Relaxed structures: F-43m AlAs(110) on Fddd BaAu2P4(001)

4 cells of AlAs(110) on 3 of BaAu2P4(001), with [001] along [110]; the film is strained by −0.4% and −3.9% in the plane and +1.5% along its normal. The learned potential PET-MAD placed the film on the substrate, for up to three pairs of terminations. DFT then relaxed up to 6 Å on each side of the interface, with the rest of the substrate held and the rest of the film rigid, and the same atoms of each slab alone.

The interface (36 Al, 36 As, 30 Au, 15 Ba and 60 P atoms), relaxed in r2SCAN+rVV10:
177
Lattice="5.5135 0 0 -0.5301 15.772 0 0 0 57.6" pbc="T T F"
Au 1.675 5.246 6.721
Au 3.336 10.503 6.721
Au -0.517 15.761 6.721
P 5.386 2.303 6.925
P 1.831 2.925 6.903
P 1.534 7.561 6.925
P 3.492 8.183 6.903
P 3.195 12.818 6.925
P -0.36 13.44 6.903
Ba 4.431 5.254 8.515
Ba 0.578 10.511 8.515
Ba 2.239 15.769 8.515
P 0.238 1.708 10.268
P 1.428 3.551 10.269
P 1.899 6.966 10.268
P 3.09 8.809 10.269
P 3.561 12.223 10.268
P 4.751 14.066 10.269
Au 3.59 2.629 10.418
Au -0.262 7.886 10.418
Au 1.399 13.144 10.418
Au 2.757 0 12.124
Au 4.418 5.257 12.124
Au 0.566 10.515 12.124
P 0.591 0.924 12.305
P 1.07 4.333 12.305
P 2.252 6.182 12.305
P 2.731 9.591 12.305
P 3.913 11.439 12.305
P 4.393 14.848 12.305
Ba 3.587 2.629 14.016
Ba -0.265 7.886 14.016
Ba 1.396 13.143 14.016
P 1.059 0.285 15.728
P 0.602 4.972 15.728
P 2.72 5.542 15.728
P 2.263 10.23 15.728
P 4.381 10.8 15.728
P 3.924 15.487 15.728
Au 0.831 2.629 15.908
Au 2.492 7.886 15.908
Au 4.153 13.143 15.908
Au 3.587 2.629 17.59
Au -0.265 7.886 17.59
Au 1.396 13.143 17.59
P 3.816 0.285 17.771
P 3.359 4.972 17.771
P -0.036 5.542 17.771
P 5.02 10.23 17.771
P 1.625 10.8 17.771
P 1.167 15.487 17.771
Ba 0.831 2.629 19.482
Ba 2.492 7.886 19.482
Ba 4.153 13.143 19.482
P 3.348 0.924 21.193
P 3.827 4.333 21.193
P 5.009 6.182 21.193
P -0.025 9.591 21.193
P 1.156 11.439 21.193
P 1.636 14.848 21.193
Au 0 0 21.374
Au 1.661 5.257 21.374
Au 3.322 10.515 21.374
Au 0.831 2.629 23.055
Au 2.492 7.886 23.055
Au 4.153 13.143 23.055
P 2.996 1.705 23.236
P 4.178 3.553 23.236
P 4.657 6.962 23.236
P 0.326 8.81 23.236
P 0.805 12.219 23.236
P 1.987 14.067 23.236
Ba 0 0 24.948
Ba 1.661 5.257 24.948
Ba 3.322 10.515 24.948
P 2.528 2.344 26.659
P 4.647 2.914 26.659
P 4.189 7.601 26.659
P 0.794 8.171 26.659
P 0.337 12.858 26.659
P 2.455 13.428 26.659
Au 2.757 0 26.84
Au 4.418 5.257 26.84
Au 0.565 10.515 26.84
Au 1.564 5.32 28.483
Au -0.413 15.71 28.495
Au 3.364 10.49 28.59
P 5.316 2.286 28.677
P 1.854 3.005 28.667
P 1.429 7.641 28.709
P 3.574 8.148 28.71
P 3.14 12.827 28.723
P -0.254 13.375 28.734
Ba 2.947 0.382 30.186
Ba 4.254 5.15 30.281
Ba 0.717 10.104 30.832
Au 2.477 13.105 31.16
P 3.183 8.195 32.074
P 1.891 6.362 32.21
Au -0.193 7.328 32.227
P 1.139 1.567 32.437
P 4.359 12.17 32.448
P 0.4 13.759 32.541
P 4.717 15.664 32.494
Au 5.106 3.352 32.72
Al 3.496 4.136 34.296
As 1.48 10.102 34.27
Al 3.701 0.044 34.393
Al 3.036 8.265 34.448
Al 3.089 11.901 34.435
As 2.213 1.995 34.472
As 2.044 6.029 34.536
As 1.632 13.893 34.537
As 4.699 4 36.444
Al 0.427 6.068 36.398
As 4.569 8.089 36.38
Al 0.428 10.086 36.432
As 4.859 0.102 36.51
Al 0.704 2.098 36.452
As 4.387 11.956 36.5
Al 0.228 13.927 36.547
As 1.852 6.051 38.43
Al 3.235 8.046 38.447
Al 3.469 0.16 38.512
As 2.017 2.1 38.498
Al 3.346 4.112 38.479
As 1.736 9.969 38.494
Al 3.065 11.964 38.52
As 1.627 13.919 38.521
As 4.831 0.125 40.522
Al 0.655 2.125 40.522
As 4.698 4.068 40.522
Al 0.522 6.068 40.522
As 4.566 8.011 40.522
Al 0.389 10.011 40.522
As 4.433 11.954 40.522
Al 0.257 13.954 40.522
Al 3.478 0.154 42.556
As 2.008 2.096 42.556
Al 3.345 4.097 42.556
As 1.875 6.039 42.556
Al 3.212 8.04 42.556
As 1.743 9.982 42.556
Al 3.08 11.983 42.556
As 1.61 13.925 42.556
As 4.831 0.125 44.59
Al 0.655 2.125 44.59
As 4.698 4.068 44.59
Al 0.522 6.068 44.59
As 4.566 8.011 44.59
Al 0.389 10.011 44.59
As 4.433 11.954 44.59
Al 0.257 13.954 44.59
Al 3.458 0.16 46.595
As 1.977 2.1 46.645
Al 3.326 4.103 46.595
As 1.845 6.043 46.645
Al 3.193 8.046 46.595
As 1.712 9.986 46.645
Al 3.061 11.989 46.595
As 1.579 13.929 46.645
As 4.832 0.117 48.619
As 4.699 4.06 48.619
As 4.567 8.003 48.619
As 4.434 11.946 48.619
Al 0.669 2.117 48.755
Al 0.537 6.06 48.755
Al 0.404 10.003 48.755
Al 0.272 13.946 48.755
Al 3.034 0.144 50.224
Al 2.901 4.087 50.224
Al 2.769 8.03 50.224
Al 2.636 11.973 50.224
As 1.81 2.083 50.927
As 1.678 6.026 50.927
As 1.545 9.969 50.927
As 1.413 13.912 50.927

The strained slab of F-43m AlAs(110) alone (36 Al and 36 As atoms), relaxed in r2SCAN+rVV10:
72
Lattice="5.5135 0 0 -0.5301 15.772 0 0 0 30.24" pbc="T T F"
As 1.819 2.075 6.738
As 1.686 6.018 6.738
As 1.554 9.961 6.738
As 1.421 13.905 6.738
Al 3.055 0.135 7.431
Al 2.923 4.078 7.431
Al 2.79 8.021 7.431
Al 2.658 11.964 7.431
Al 0.678 2.108 8.919
Al 0.545 6.051 8.919
Al 0.413 9.994 8.919
Al 0.281 13.937 8.919
As 4.84 0.106 9.046
As 4.707 4.05 9.046
As 4.575 7.992 9.046
As 4.442 11.936 9.046
As 1.982 2.085 11.024
As 1.85 6.028 11.024
As 1.717 9.971 11.024
As 1.585 13.914 11.024
Al 3.467 0.145 11.076
Al 3.334 4.088 11.076
Al 3.202 8.031 11.076
Al 3.069 11.974 11.076
As 4.835 0.111 13.085
Al 0.659 2.112 13.085
As 4.703 4.054 13.085
Al 0.527 6.055 13.085
As 4.57 7.997 13.085
Al 0.394 9.998 13.085
As 4.438 11.94 13.085
Al 0.262 13.941 13.085
Al 3.482 0.14 15.119
As 2.012 2.083 15.119
Al 3.35 4.083 15.119
As 1.88 6.026 15.119
Al 3.217 8.026 15.119
As 1.747 9.969 15.119
Al 3.085 11.969 15.119
As 1.615 13.912 15.119
As 4.835 0.111 17.153
Al 0.659 2.112 17.153
As 4.703 4.054 17.153
Al 0.527 6.055 17.153
As 4.57 7.997 17.153
Al 0.394 9.998 17.153
As 4.438 11.94 17.153
Al 0.262 13.941 17.153
Al 3.463 0.146 19.158
As 1.982 2.087 19.208
Al 3.33 4.089 19.158
As 1.849 6.03 19.208
Al 3.198 8.032 19.158
As 1.717 9.973 19.208
Al 3.065 11.975 19.158
As 1.584 13.916 19.208
As 4.837 0.104 21.182
As 4.704 4.047 21.182
As 4.572 7.99 21.182
As 4.439 11.933 21.182
Al 0.674 2.104 21.318
Al 0.541 6.047 21.318
Al 0.409 9.99 21.318
Al 0.276 13.933 21.318
Al 3.038 0.131 22.787
Al 2.906 4.074 22.787
Al 2.773 8.017 22.787
Al 2.641 11.96 22.787
As 1.815 2.069 23.49
As 1.682 6.012 23.49
As 1.55 9.955 23.49
As 1.417 13.898 23.49
